Relaxed structures: P63/mmc Ru(10-11) on F-43m ZnS(110)

6 cells of Ru(10-11) on 4 of ZnS(110), with [1-10-1] along [1-1-2]; the film is strained by +4.1% and −0.5% in the plane and −1.0% along its normal. The learned potential PET-MAD placed the film on the substrate, for up to three pairs of terminations. DFT then relaxed up to 6 Å on each side of the interface, with the rest of the substrate held and the rest of the film rigid, and the same atoms of each slab alone.

The strained slab of P63/mmc Ru(10-11) alone (Ru72), relaxed in r2SCAN+rVV10:
72
Lattice="3.7975 5.3705 0 -11.3925 5.3705 0 0 0 24" pbc="T T F"
Ru -5.405 2.979 6.874
Ru -0.342 2.979 6.874
Ru -11.101 5.664 6.874
Ru -6.038 5.664 6.874
Ru -0.975 5.664 6.874
Ru -6.671 8.349 6.874
Ru -2.165 1.073 7.158
Ru -7.862 3.759 7.158
Ru -2.798 3.759 7.158
Ru 2.265 3.759 7.158
Ru -8.494 6.444 7.158
Ru -3.431 6.444 7.158
Ru -3.997 1.939 8.775
Ru 1.067 1.939 8.775
Ru -9.693 4.625 8.775
Ru -4.63 4.625 8.775
Ru 0.434 4.625 8.775
Ru -5.262 7.31 8.775
Ru -1.433 2.679 9.105
Ru -7.129 5.364 9.105
Ru -2.065 5.364 9.105
Ru 2.998 5.364 9.105
Ru -7.762 8.049 9.105
Ru -2.699 8.049 9.105
Ru -3.189 3.609 10.828
Ru 1.874 3.609 10.828
Ru -8.886 6.294 10.828
Ru -3.822 6.294 10.828
Ru 1.241 6.294 10.828
Ru -4.455 8.98 10.828
Ru -0.003 1.648 11.171
Ru -5.7 4.333 11.171
Ru -0.636 4.334 11.171
Ru -6.333 7.019 11.171
Ru -1.269 7.019 11.171
Ru -6.965 9.704 11.171
Ru -1.781 2.567 12.829
Ru -7.477 5.252 12.829
Ru -2.414 5.252 12.829
Ru 2.65 5.252 12.829
Ru -8.11 7.937 12.829
Ru -3.047 7.937 12.829
Ru -4.287 3.292 13.172
Ru 0.776 3.292 13.172
Ru -9.983 5.977 13.172
Ru -4.92 5.977 13.172
Ru 0.143 5.977 13.172
Ru -5.553 8.662 13.172
Ru -0.348 1.531 14.895
Ru -6.044 4.216 14.895
Ru -0.981 4.216 14.895
Ru -6.677 6.901 14.895
Ru -1.614 6.901 14.895
Ru -7.31 9.587 14.895
Ru -2.855 2.267 15.213
Ru -8.552 4.952 15.213
Ru -3.488 4.952 15.213
Ru 1.575 4.953 15.213
Ru -9.185 7.638 15.213
Ru -4.121 7.638 15.213
Ru -4.696 3.142 16.847
Ru 0.367 3.142 16.847
Ru -10.392 5.827 16.847
Ru -5.329 5.827 16.847
Ru -0.266 5.827 16.847
Ru -5.962 8.513 16.847
Ru -1.462 1.221 17.138
Ru -7.158 3.907 17.138
Ru -2.095 3.907 17.138
Ru -7.791 6.592 17.138
Ru -2.728 6.592 17.138
Ru -8.424 9.277 17.138
